Relaxed surfaces of TlClO (Pmmn)

Miller indices refer to the conventional cell with roughly a = 3.7 Å, b = 4.1 Å, c = 8.0 Å. A slab's termination, or an adsorbate's site, needn't be the most stable one. Unless it was free, the lattice is the bulk crystal's, which may come from another functional.

A (001) slab (4 Cl, 4 O and 4 Tl atoms), relaxed in r2SCAN+rVV10:
12
Lattice="3.673 0 0 0 4.1342 0 0 0 28.1631" pbc="T T F"
Cl 2.755 1.034 7.037
Tl 0.918 1.034 8.882
O 0.918 3.101 9.607
O 2.755 1.034 10.343
Tl 2.755 3.101 11.067
Cl 0.918 3.101 12.908
Cl 2.755 1.034 15.256
Tl 0.918 1.034 17.096
O 0.918 3.101 17.82
O 2.755 1.034 18.556
Tl 2.755 3.101 19.281
Cl 0.918 3.101 21.126

A (001) slab (6 Cl, 6 O and 6 Tl atoms), relaxed in r2SCAN+rVV10 with the first 6 atoms held:
18
Lattice="3.673 0 0 0 4.1342 0 0 0 36.1702" pbc="T T F"
Cl 2.755 1.034 15.207
Tl 0.918 1.034 17.016
O 0.918 3.101 17.719
O 2.755 1.034 18.451
Tl 2.755 3.101 19.154
Cl 0.918 3.101 20.963
Cl 2.755 1.034 7.037
Tl 0.918 1.034 8.882
O 0.918 3.101 9.607
O 2.755 1.034 10.343
Tl 2.755 3.101 11.067
Cl 0.918 3.101 12.908
Cl 2.755 1.034 23.263
Tl 0.918 1.034 25.103
O 0.918 3.101 25.827
O 2.755 1.034 26.563
Tl 2.755 3.101 27.288
Cl 0.918 3.101 29.133
